Relaxed structures from a DFT study of these cases:
- Hf on Zn's site near the interface of amorphous Al2O3 on amorphous InGaZn4O7
- Hf on Zn's site with added H near the interface of amorphous Al2O3 on amorphous InGaZn4O7

They can include metastable forms and reference structures, such as a clean host or a free molecule. Learned potentials proposed many of the starting structures, and made any amorphous part.

A periodic cell (Al52Ga11HHfIn11O155Zn43, charge +3), relaxed in r2SCAN:
274
Lattice="11 0 0 0 11 0 0 0 25.5228" pbc="T T T"
Al 3.619 1.349 0.033
Zn 3.576 4.363 0.05
O 2.185 0.31 0.057
Zn 0.547 1.316 0.193
O 5.526 3.903 0.172
Zn 2.365 6.871 0.232
O 8.555 7.758 0.221
Al 10.683 4.582 0.357
Zn 10.533 7.899 0.395
Zn 5.084 8.662 0.387
Ga 6.648 0.519 0.51
In 7.54 5.836 0.638
O 7.004 9.749 0.618
O 3.198 8.801 0.786
Zn 8.61 2.364 1.391
O 2.996 5.589 1.455
O 6.011 7.216 1.458
O 3.947 1.921 1.688
O 10.404 1.596 1.848
O 6.851 1.411 2.123
O 7.736 4.026 2.077
O 0.812 7.628 2.113
O 10.821 4.5 2.165
In 7.711 8.476 2.158
In 5.678 3.225 2.252
Zn 4.448 6.54 2.372
Zn 1.335 5.748 2.536
Zn 2.305 8.892 2.57
O 8.69 6.655 2.672
Zn 10.628 10.931 2.775
Ga 3.021 0.997 2.989
O 1.636 10.719 3
O 9.485 9.399 3.051
Zn 0.326 2.815 3.173
O 4.891 4.906 3.34
Zn 10.406 7.666 3.452
In 8.93 4.826 3.641
O 3.764 7.93 3.613
O 6.915 9.603 3.728
O 4.363 0.008 3.792
Zn 6.301 0.616 3.797
O 2.149 2.451 3.826
O 5.347 2.509 4.446
O 1.923 5.503 4.442
Zn 5.145 9.069 4.385
In 3.422 3.902 4.655
Ga 8.628 10.059 4.674
O 10.277 0.204 4.836
O 10.197 3.427 4.751
Zn 5.776 5.818 4.801
O 0.995 8.495 4.826
Zn 1.126 10.475 4.986
O 9.925 6.422 5.108
Zn 2.606 7.317 5.06
O 7.641 0.528 5.349
O 7.559 5.012 5.315
Zn 4.262 0.743 5.608
O 6.403 7.421 5.611
In 0.374 4.896 5.77
Zn 9.424 1.646 5.925
Ga 8.16 6.868 5.945
O 8.863 8.767 6.019
O 4.673 4.736 6.115
O 2.421 0.3 6.183
In 6.388 3.291 6.173
O 4.903 9.815 6.203
In 10.784 8.098 6.466
O 1.829 3.656 6.68
Zn 6.555 10.909 6.835
O 3.322 7.533 6.87
Zn 1.504 1.731 7.029
O 5.36 1.528 7.068
O 8.167 2.575 7.17
Zn 5.578 8.292 7.232
Zn 3.076 9.675 7.253
O 0.484 6.289 7.437
O 10.695 1.444 7.611
Zn 4.25 5.877 7.614
O 1.02 9.209 7.734
O 8.639 6.836 7.813
Zn 1.935 7.364 8.246
O 6.711 9.7 8.338
O 6.155 3.978 8.359
Ga 2.062 3.919 8.537
O 5.701 6.83 8.541
Zn 4.199 1.203 8.601
Zn 9.757 2.892 8.572
Zn 0.185 10.784 8.571
H 5.248 4.044 8.7
Zn 7.034 2.217 8.758
Zn 7.254 5.608 8.797
O 2.538 2.145 8.886
Zn 10.228 5.736 8.903
O 3.907 10.296 8.927
In 8.315 8.609 8.951
O 3.343 5.04 9.13
O 0.414 4.081 9.372
O 8.745 4.52 9.419
O 9.604 10.091 9.621
O 5.703 1.382 9.93
O 8.614 2.021 10.046
O 2.542 7.628 9.986
Zn 5.698 10.268 10.085
O 1.249 10.978 10.217
O 10.546 7.009 10.439
Zn 5.438 7.301 10.374
O 7.597 7.277 10.488
In 2.903 9.618 10.683
Ga 8.644 0.329 10.751
In 2.184 1.72 10.992
Ga 8.399 3.6 11.138
Zn 3.547 5.076 11.154
Ga 1.246 7.212 11.187
O 7.259 10.304 11.246
O 4.817 8.872 11.28
Ga 5.416 2.419 11.424
O 6.591 3.872 11.367
Zn 0.421 4.37 11.359
Zn 10.939 10.101 11.39
O 3.732 3.16 11.518
O 3.51 0.309 11.822
Hf 8.999 6.929 11.784
O 9.588 4.898 11.907
O 4.978 6.161 11.924
O 1.2 8.827 12.046
O 0.691 2.633 12.117
O 1.759 5.668 12.066
O 9.778 0.363 12.178
O 9.37 8.62 12.717
Zn 6.364 5.216 12.832
O 8.459 2.581 12.863
Zn 4.747 7.846 13.013
Zn 7.678 9.676 13.008
O 5.659 1.564 13.132
Ga 10.201 1.938 13.146
Al 4.135 0.476 13.438
O 8.025 6.233 13.567
Zn 0.063 8.609 13.717
O 2.988 7.48 13.842
Zn 9.621 5.132 13.94
Al 1.99 5.995 14.018
Ga 7.125 2.359 14.131
Zn 4.321 3.202 14.136
O 0.142 6.636 14.095
O 6.401 8.332 14.075
Zn 1.601 2.612 14.187
O 2.733 4.355 14.225
O 0.283 1.121 14.328
O 3.224 1.596 14.332
O 4.254 9.912 14.335
O 10.507 3.583 14.419
O 6.212 4.029 14.355
O 7.213 10.671 14.601
O 1.275 9.574 14.867
Al 7.584 7.327 15.003
Al 2.884 8.841 14.96
Al 5.814 9.76 15.284
Al 0.389 10.957 15.568
O 7.842 1.882 15.765
O 9.139 7.757 15.797
O 1.692 5.934 15.877
O 9.722 10.365 15.923
Al 8.16 0.172 15.988
O 4.311 5.673 16
Al 0.078 6.715 15.973
Al 10.773 3.718 16.145
Al 2.916 4.438 16.146
Al 5.878 4.747 16.095
O 4.61 3.225 16.177
O 6.792 6.354 16.191
O 1.499 3.2 16.261
O 10.049 5.359 16.496
O 5.341 0.116 16.564
O 3.211 8.331 16.598
O 6.504 8.885 16.68
O 7.385 4.13 17.008
Al 9.746 8.933 16.984
O 0.867 0.525 17.075
Al 4.842 1.752 17.125
O 0.34 8.145 17.057
O 9.847 2.837 17.28
Al 3.571 6.471 17.456
Al 1.622 1.96 17.561
Al 7.954 2.494 17.561
Al 8.571 5.305 17.566
O 7.763 0.045 17.73
Al 6.453 7.434 17.8
Al 1.927 8.602 17.84
O 3.29 1.495 17.943
O 3.032 4.73 17.917
Al 6.123 10.237 18
O 6.166 2.303 18.218
O 5.082 6.485 18.436
O 7.829 6.587 18.535
O 2.456 7.169 18.645
O 9.475 9.418 18.668
O 2.225 10.009 18.82
O 1.1 2.924 18.937
O 5.959 8.785 19.047
O 8.774 1.904 19.147
Al 10.204 3.051 19.139
O 9.209 4.572 19.114
O 5.109 0.107 19.333
Al 8.961 0.14 19.27
Al 3.346 0.3 19.254
Al 2.506 4.174 19.486
Al 5.755 3.087 19.731
O 3.951 3.114 20.099
O 6.485 4.679 20.07
O 1.14 5.28 20.081
Al 5.212 5.909 20.111
O 0.729 8.391 20.131
Al 10 8.497 20.074
Al 8.202 5.61 20.169
O 10.68 0.241 20.264
Al 2.027 6.944 20.346
Al 1.191 10.123 20.416
O 9.319 6.997 20.483
Al 5.037 8.639 20.571
O 7.754 10.777 20.564
O 3.579 5.581 20.65
O 2.456 0.402 20.785
Al 6.111 0.338 20.882
O 10.543 3.017 20.969
O 3.303 8.341 20.98
O 5.905 2.062 21.16
O 5.86 7.159 21.199
Al 0.578 4.354 21.44
Al 10.748 1.411 21.685
O 9.533 9.183 21.664
O 5.301 9.972 21.673
Al 4.253 2.632 21.85
O 8.383 5.54 22.046
O 2.194 3.76 22.073
O 1.827 6.633 22.152
Al 9.02 7.292 22.21
Al 8.399 10.468 22.243
O 0.963 10.05 22.357
O 9.234 1.112 22.53
Al 3.291 5.341 22.521
Al 2.357 0.309 22.576
Al 2.961 8.085 22.748
O 3.963 1.144 22.778
O 4.718 4.088 22.817
O 6.834 0.32 23.008
O 1.069 1.597 22.958
O 10.802 4.799 22.992
O 7.63 7.941 23.029
Al 5.968 7.234 23.094
O 4.202 6.849 23.179
O 10.42 7.489 23.311
O 7.559 3.377 23.411
Al 8.966 4.567 23.354
Al 10.614 9.314 23.375
Al 5.07 10.569 23.395
O 3.257 9.853 23.512
Al 7.902 1.656 23.552
Al 0.802 6.354 23.659
Al 1.635 3.256 23.784
O 8.962 9.945 23.917
Al 6.045 4.219 23.991
O 2.297 5.11 24.12
O 5.764 8.879 24.122
O 6.523 5.887 24.219
O 1.914 7.882 24.22
Al 7.7 8.893 24.579
O 3.021 2.731 24.75
Al 2.116 9.57 25.026
O 5.05 0.414 25.103
O 0.4 3.156 25.137
O 9.07 4.734 25.147
O 0.293 9.564 25.097
O 8.024 1.484 25.287
O 0.364 6.142 25.45

A periodic cell (Al52Ga11HHfIn11O155Zn43, charge +3), relaxed in HSE06:
274
Lattice="11 0 0 0 11 0 0 0 25.5228" pbc="T T T"
O 2.185 0.314 0.008
Al 3.625 1.345 0.013
Zn 3.574 4.394 0.013
Zn 0.565 1.341 0.164
O 5.535 3.922 0.153
O 8.55 7.742 0.202
Al 10.7 4.593 0.343
Zn 2.283 6.956 0.335
Zn 10.523 7.898 0.351
Zn 5.109 8.649 0.378
Ga 6.669 0.509 0.467
In 7.535 5.829 0.595
O 7.013 9.737 0.598
O 3.221 8.835 0.766
Zn 8.621 2.359 1.361
O 3.024 5.605 1.434
O 6.049 7.202 1.457
O 3.965 1.894 1.67
O 10.434 1.613 1.826
O 7.76 4.058 2.044
O 6.881 1.408 2.067
O 10.863 4.511 2.148
O 0.899 7.614 2.095
In 7.761 8.475 2.134
In 5.704 3.223 2.206
Zn 4.478 6.526 2.376
Zn 1.392 5.725 2.564
Zn 2.365 8.924 2.568
O 8.777 6.706 2.703
Zn 10.678 10.953 2.76
Ga 3.065 1.003 3.01
O 9.525 9.427 3.003
O 1.675 10.728 3.022
Zn 0.357 2.819 3.159
O 4.89 4.894 3.363
Zn 10.476 7.715 3.455
In 8.976 4.853 3.601
O 3.805 7.932 3.604
Zn 6.316 0.599 3.745
O 6.973 9.608 3.695
O 4.387 0.008 3.814
O 2.2 2.47 3.826
O 5.465 2.485 4.286
Zn 5.231 9.021 4.376
O 1.983 5.488 4.475
Ga 8.678 10.067 4.645
O 10.224 3.436 4.721
In 3.467 3.89 4.665
O 10.298 0.22 4.807
Zn 5.826 5.734 4.833
O 0.964 8.454 4.825
Zn 1.106 10.427 5.016
O 9.961 6.389 5.144
Zn 2.627 7.351 5.053
O 7.683 0.535 5.348
O 7.614 4.967 5.26
O 6.416 7.358 5.604
Zn 4.255 0.543 5.686
In 0.397 4.884 5.754
Zn 9.45 1.654 5.915
In 6.519 3.118 5.947
Ga 8.197 6.897 5.902
O 8.917 8.745 5.953
O 2.404 0.267 6.207
O 4.818 4.519 6.156
O 5.035 9.773 6.168
In 10.827 8.034 6.526
O 1.82 3.639 6.687
O 3.286 7.7 6.848
Zn 6.6 10.813 6.817
O 5.411 1.52 7.04
Zn 1.49 1.714 7.003
O 8.131 2.619 7.167
Zn 5.328 8.133 7.167
Zn 2.811 9.611 7.39
O 0.55 6.23 7.456
O 10.664 1.53 7.597
O 0.828 9.385 7.655
O 8.692 6.886 7.792
Zn 4.655 5.175 7.945
Zn 2.292 6.863 8.258
O 6.703 9.715 8.396
Ga 1.964 3.873 8.542
O 5.668 6.771 8.53
Zn 4.194 1.209 8.561
Zn 9.695 2.917 8.598
Zn 0.063 10.863 8.59
Zn 6.931 2.221 8.684
O 6.07 4.055 8.795
Zn 7.351 5.705 8.783
O 2.534 2.156 8.894
Zn 10.27 5.75 8.926
In 8.305 8.637 8.921
O 3.848 10.319 8.898
O 3.106 5.168 9.116
O 0.366 4.053 9.425
O 8.755 4.551 9.447
O 9.529 10.126 9.665
H 6.026 4.099 9.776
O 5.656 1.373 9.933
O 2.422 7.735 9.925
O 8.527 2.04 10.04
Zn 5.681 10.271 10.075
O 1.204 0.024 10.215
Zn 5.431 7.321 10.353
O 10.506 7.004 10.473
O 7.586 7.3 10.459
In 2.862 9.663 10.652
Ga 8.569 0.363 10.784
In 2.145 1.735 10.993
Ga 8.358 3.6 11.149
Zn 3.477 5.082 11.243
Ga 1.208 7.266 11.165
O 4.76 8.874 11.246
O 7.18 10.384 11.328
Ga 5.352 2.358 11.447
O 6.532 3.844 11.384
Zn 0.369 4.395 11.407
Zn 10.894 10.129 11.371
O 3.697 3.169 11.474
O 3.476 0.333 11.829
Hf 8.957 6.947 11.795
O 9.525 4.91 11.937
O 4.957 6.169 11.906
O 1.16 8.865 12.047
O 0.675 2.652 12.142
O 1.716 5.72 12.066
O 9.75 0.405 12.169
O 9.336 8.63 12.725
O 8.422 2.593 12.878
Zn 6.32 5.223 12.854
Zn 4.707 7.878 12.992
Zn 7.654 9.69 13.036
O 5.611 1.575 13.165
Ga 10.172 1.953 13.156
Al 4.086 0.482 13.454
O 7.978 6.26 13.577
Zn 0.049 8.627 13.716
O 2.961 7.501 13.852
Zn 9.581 5.163 13.972
Al 1.958 6.023 14.03
O 0.115 6.658 14.111
O 6.359 8.351 14.082
Ga 7.096 2.364 14.152
Zn 1.563 2.63 14.192
Zn 4.292 3.198 14.199
O 2.712 4.383 14.222
O 3.18 1.609 14.335
O 0.236 1.139 14.351
O 10.48 3.606 14.425
O 6.184 4.032 14.369
O 4.22 9.929 14.355
O 7.187 10.683 14.628
O 1.25 9.594 14.885
Al 7.54 7.355 15.023
Al 2.853 8.853 14.979
Al 5.787 9.774 15.296
Al 0.364 10.976 15.585
O 7.821 1.885 15.782
O 9.103 7.773 15.809
O 1.661 5.944 15.879
O 9.7 10.378 15.941
Al 8.134 0.176 16.011
O 4.285 5.676 16.005
Al 0.052 6.731 15.979
Al 10.758 3.737 16.145
Al 2.876 4.471 16.15
Al 5.854 4.753 16.112
O 4.609 3.227 16.206
O 6.757 6.361 16.196
O 1.481 3.22 16.262
O 10.023 5.376 16.49
O 5.327 0.122 16.582
O 3.181 8.331 16.608
O 6.484 8.884 16.679
O 7.37 4.142 17.009
Al 9.725 8.942 16.989
O 0.853 0.555 17.08
O 0.316 8.151 17.064
Al 4.841 1.756 17.157
O 9.83 2.871 17.282
Al 3.56 6.48 17.464
Al 1.617 1.981 17.564
Al 7.949 2.514 17.567
Al 8.56 5.304 17.575
O 7.746 0.032 17.745
Al 6.44 7.435 17.801
O 3.01 4.745 17.916
Al 1.902 8.6 17.853
O 3.28 1.499 17.951
Al 6.11 10.237 18.007
O 6.17 2.313 18.234
O 5.072 6.485 18.435
O 7.816 6.587 18.534
O 2.444 7.172 18.65
O 9.47 9.424 18.672
O 2.211 10.014 18.816
O 1.092 2.943 18.934
O 5.943 8.784 19.041
O 8.78 1.9 19.13
Al 10.2 3.058 19.137
O 9.196 4.575 19.119
O 5.099 0.109 19.335
Al 8.954 0.141 19.271
Al 3.336 0.297 19.251
Al 2.506 4.187 19.489
Al 5.753 3.096 19.743
O 3.952 3.126 20.089
O 6.481 4.687 20.074
O 1.142 5.285 20.089
Al 5.21 5.915 20.108
O 0.728 8.398 20.124
Al 10 8.507 20.072
Al 8.196 5.621 20.169
O 10.674 0.24 20.258
Al 2.031 6.947 20.35
Al 1.183 10.129 20.414
O 9.306 7.013 20.473
O 3.579 5.584 20.642
Al 5.035 8.641 20.568
O 7.751 10.78 20.562
O 2.448 0.404 20.777
Al 6.109 0.344 20.886
O 10.544 3.012 20.962
O 3.308 8.338 20.976
O 5.89 2.064 21.161
O 5.865 7.165 21.186
Al 0.587 4.34 21.434
Al 10.753 1.405 21.677
O 9.539 9.185 21.662
O 5.301 9.973 21.665
Al 4.227 2.639 21.842
O 2.212 3.744 22.048
O 8.403 5.542 22.037
O 1.84 6.639 22.145
Al 9.033 7.291 22.203
Al 8.403 10.468 22.236
O 0.956 10.068 22.349
O 9.238 1.107 22.517
Al 3.296 5.341 22.508
Al 2.353 0.313 22.569
Al 2.979 8.073 22.746
O 3.954 1.146 22.768
O 4.718 4.085 22.807
O 1.07 1.607 22.946
O 6.837 0.322 22.987
O 10.815 4.795 22.978
O 7.639 7.934 23.016
Al 5.977 7.233 23.075
O 4.218 6.838 23.159
Al 8.985 4.57 23.343
O 10.438 7.487 23.295
O 7.572 3.383 23.395
Al 10.619 9.312 23.358
Al 5.067 10.566 23.382
Al 7.905 1.661 23.522
O 3.26 9.849 23.488
Al 0.832 6.351 23.653
Al 1.647 3.267 23.77
O 8.964 9.938 23.907
Al 6.053 4.218 23.968
O 2.292 5.096 24.087
O 5.771 8.872 24.102
O 6.531 5.883 24.194
O 1.941 7.871 24.218
Al 7.7 8.884 24.56
O 3.022 2.737 24.751
Al 2.127 9.572 24.997
O 5.06 0.414 25.078
O 0.409 3.174 25.116
O 9.086 4.743 25.132
O 0.304 9.547 25.074
O 8.037 1.483 25.249
O 0.368 6.151 25.432

A periodic cell (Al52Ga11HHfIn11O155Zn43, charge +3), relaxed in HSE06:
274
Lattice="11 0 0 0 11 0 0 0 25.5228" pbc="T T T"
O 2.189 0.307 0.037
Al 3.624 1.342 0.017
Zn 3.586 4.355 0.04
Zn 0.558 1.329 0.171
O 5.529 3.887 0.16
Zn 2.373 6.871 0.197
O 8.563 7.771 0.217
Al 10.699 4.594 0.33
Zn 10.545 7.905 0.375
Zn 5.093 8.668 0.368
Ga 6.655 0.522 0.489
In 7.567 5.857 0.629
O 7.009 9.753 0.602
O 3.199 8.799 0.759
Zn 8.621 2.361 1.373
O 3.012 5.603 1.432
O 6.026 7.226 1.44
O 3.962 1.907 1.672
O 10.423 1.599 1.835
O 6.861 1.412 2.1
O 7.756 4.034 2.061
O 10.846 4.512 2.129
O 0.809 7.63 2.11
In 7.712 8.486 2.143
In 5.708 3.23 2.232
Zn 4.458 6.554 2.356
Zn 1.352 5.755 2.514
Zn 2.305 8.895 2.544
O 8.678 6.657 2.662
Zn 10.631 10.942 2.779
Ga 3.034 1.006 2.982
O 9.479 9.406 3.038
O 1.651 10.727 3.004
Zn 0.336 2.841 3.154
O 4.91 4.918 3.315
Zn 10.399 7.675 3.443
In 8.928 4.837 3.632
O 3.768 7.941 3.602
O 6.916 9.604 3.709
O 4.371 0.041 3.814
Zn 6.308 0.648 3.795
O 2.18 2.473 3.808
O 5.416 2.544 4.402
O 1.939 5.497 4.433
Zn 5.15 9.081 4.379
In 3.456 3.92 4.598
O 10.21 3.466 4.717
Ga 8.62 10.044 4.664
O 10.265 0.198 4.828
Zn 5.797 5.797 4.804
O 0.992 8.492 4.832
Zn 2.61 7.323 5.049
Zn 1.117 10.469 4.981
O 9.927 6.421 5.097
O 7.573 5.008 5.314
O 7.638 0.498 5.361
Zn 4.221 0.697 5.635
O 6.411 7.41 5.613
In 0.386 4.902 5.749
Ga 8.166 6.864 5.942
Zn 9.401 1.6 5.956
O 8.877 8.752 5.998
O 4.667 4.714 6.097
O 2.385 0.289 6.207
In 6.386 3.273 6.163
O 4.885 9.792 6.208
In 10.782 8.083 6.454
O 1.78 3.66 6.71
Zn 6.526 10.9 6.838
O 3.301 7.515 6.876
O 5.33 1.523 7.044
Zn 1.485 1.74 7.043
O 8.145 2.563 7.171
Zn 5.582 8.272 7.231
Zn 3.056 9.659 7.273
O 0.456 6.28 7.429
O 10.677 1.424 7.625
Zn 4.238 5.86 7.606
O 0.991 9.19 7.732
O 8.625 6.847 7.815
Zn 1.91 7.349 8.248
O 6.139 3.979 8.343
O 6.707 9.688 8.342
O 5.687 6.815 8.546
Zn 4.192 1.21 8.607
Zn 9.755 2.876 8.597
Ga 2.035 3.917 8.554
Zn 0.17 10.76 8.586
H 5.24 4.043 8.691
Zn 7.033 2.246 8.782
Zn 7.25 5.603 8.786
O 2.525 2.149 8.904
Zn 10.218 5.732 8.919
O 3.894 10.302 8.935
In 8.299 8.602 8.959
O 3.313 5.046 9.129
O 0.395 4.078 9.396
O 8.73 4.514 9.433
O 9.579 10.077 9.632
O 5.694 1.392 9.932
O 2.506 7.645 9.99
O 8.604 2.019 10.066
Zn 5.692 10.271 10.094
O 1.248 10.97 10.225
Zn 5.438 7.291 10.383
O 10.544 6.993 10.466
O 7.599 7.288 10.495
In 2.897 9.617 10.684
Ga 8.639 0.325 10.764
In 2.18 1.709 11.001
Ga 8.392 3.597 11.158
Zn 3.541 5.066 11.163
Ga 1.241 7.213 11.208
O 4.801 8.866 11.273
O 7.245 10.325 11.268
Ga 5.406 2.409 11.438
O 6.588 3.855 11.39
Zn 0.411 4.369 11.388
Zn 10.935 10.092 11.392
O 3.725 3.147 11.507
O 3.5 0.302 11.831
Hf 8.991 6.929 11.797
O 9.572 4.898 11.926
O 4.976 6.155 11.933
O 0.692 2.621 12.121
O 1.755 5.672 12.084
O 1.193 8.825 12.062
O 9.784 0.366 12.174
O 9.368 8.616 12.727
Zn 6.358 5.207 12.848
O 8.464 2.576 12.885
Zn 4.737 7.85 13.015
Zn 7.675 9.676 13.021
O 5.651 1.564 13.145
Ga 10.205 1.93 13.151
Al 4.127 0.475 13.445
O 8.019 6.24 13.579
Zn 0.067 8.606 13.736
O 2.985 7.486 13.863
Zn 9.626 5.144 13.965
Al 1.996 5.998 14.041
Ga 7.124 2.353 14.145
O 0.15 6.639 14.122
O 6.394 8.338 14.082
Zn 1.592 2.615 14.206
Zn 4.317 3.192 14.175
O 2.736 4.36 14.244
O 0.269 1.123 14.347
O 3.215 1.596 14.327
O 10.524 3.592 14.428
O 6.208 4.018 14.371
O 4.249 9.918 14.352
O 7.213 10.671 14.617
O 1.274 9.583 14.889
Al 7.572 7.335 15.018
Al 2.878 8.846 14.979
Al 5.812 9.763 15.293
Al 0.386 10.964 15.588
O 7.839 1.874 15.781
O 9.123 7.766 15.809
O 1.699 5.933 15.897
O 9.72 10.369 15.94
Al 8.153 0.166 16.007
O 4.312 5.666 16.013
Al 0.09 6.712 15.991
Al 5.877 4.743 16.107
O 4.616 3.219 16.201
Al 10.783 3.727 16.151
Al 2.917 4.44 16.161
O 6.781 6.352 16.195
O 1.504 3.205 16.275
O 10.049 5.366 16.498
O 5.348 0.117 16.577
O 3.203 8.328 16.611
O 6.494 8.879 16.684
O 7.388 4.132 17.009
Al 9.744 8.932 16.989
O 0.867 0.543 17.085
O 0.336 8.143 17.065
Al 4.853 1.747 17.151
O 9.848 2.863 17.285
Al 3.569 6.469 17.462
Al 1.63 1.968 17.574
Al 7.963 2.503 17.564
Al 8.576 5.298 17.573
O 7.763 0.026 17.742
Al 6.452 7.428 17.802
O 3.038 4.73 17.928
Al 1.921 8.595 17.85
O 3.295 1.491 17.954
Al 6.126 10.229 18.005
O 6.179 2.308 18.232
O 5.079 6.491 18.442
O 7.827 6.579 18.534
O 2.452 7.162 18.648
O 9.484 9.418 18.671
O 2.222 10.006 18.819
O 1.105 2.932 18.943
O 5.966 8.781 19.05
O 8.791 1.895 19.131
Al 10.21 3.052 19.139
O 9.207 4.57 19.122
O 5.112 0.103 19.332
Al 8.965 0.135 19.269
Al 3.349 0.288 19.253
Al 2.515 4.178 19.495
Al 5.759 3.094 19.738
O 3.959 3.121 20.104
O 6.485 4.685 20.072
O 1.149 5.279 20.085
Al 5.215 5.914 20.113
O 0.735 8.392 20.131
Al 10.008 8.501 20.075
Al 8.202 5.616 20.166
O 10.682 0.238 20.262
Al 2.038 6.939 20.347
Al 1.19 10.125 20.415
O 9.311 7.008 20.476
Al 5.048 8.638 20.571
O 7.76 10.783 20.563
O 3.586 5.581 20.651
O 2.459 0.397 20.778
Al 6.117 0.341 20.88
O 10.55 3.012 20.966
O 3.317 8.335 20.973
O 5.906 2.063 21.159
O 5.867 7.16 21.201
Al 0.586 4.347 21.435
Al 10.757 1.406 21.68
O 9.535 9.186 21.661
O 5.308 9.975 21.666
Al 4.258 2.636 21.85
O 8.391 5.545 22.038
O 2.203 3.76 22.066
O 1.84 6.631 22.143
Al 9.023 7.296 22.202
Al 8.408 10.477 22.236
O 0.961 10.064 22.348
O 9.243 1.114 22.526
Al 3.297 5.341 22.517
Al 2.361 0.311 22.566
Al 2.976 8.082 22.735
O 3.964 1.146 22.771
O 4.724 4.086 22.821
O 1.077 1.602 22.945
O 6.841 0.325 22.993
O 10.807 4.805 22.978
O 7.639 7.931 23.034
Al 5.977 7.231 23.092
O 4.212 6.847 23.176
Al 8.974 4.577 23.346
O 10.427 7.491 23.292
O 7.572 3.384 23.407
Al 10.62 9.314 23.359
Al 5.074 10.57 23.382
Al 7.908 1.661 23.536
O 3.263 9.854 23.493
Al 0.807 6.357 23.637
Al 1.644 3.26 23.771
O 8.966 9.946 23.905
Al 6.056 4.22 23.991
O 2.306 5.11 24.109
O 5.772 8.882 24.104
O 6.529 5.886 24.224
O 1.919 7.889 24.191
Al 7.707 8.896 24.569
O 3.012 2.725 24.751
Al 2.12 9.571 24.999
O 5.056 0.411 25.087
O 0.401 3.165 25.11
O 9.082 4.754 25.133
O 0.3 9.562 25.075
O 8.025 1.488 25.267
O 0.377 6.153 25.425
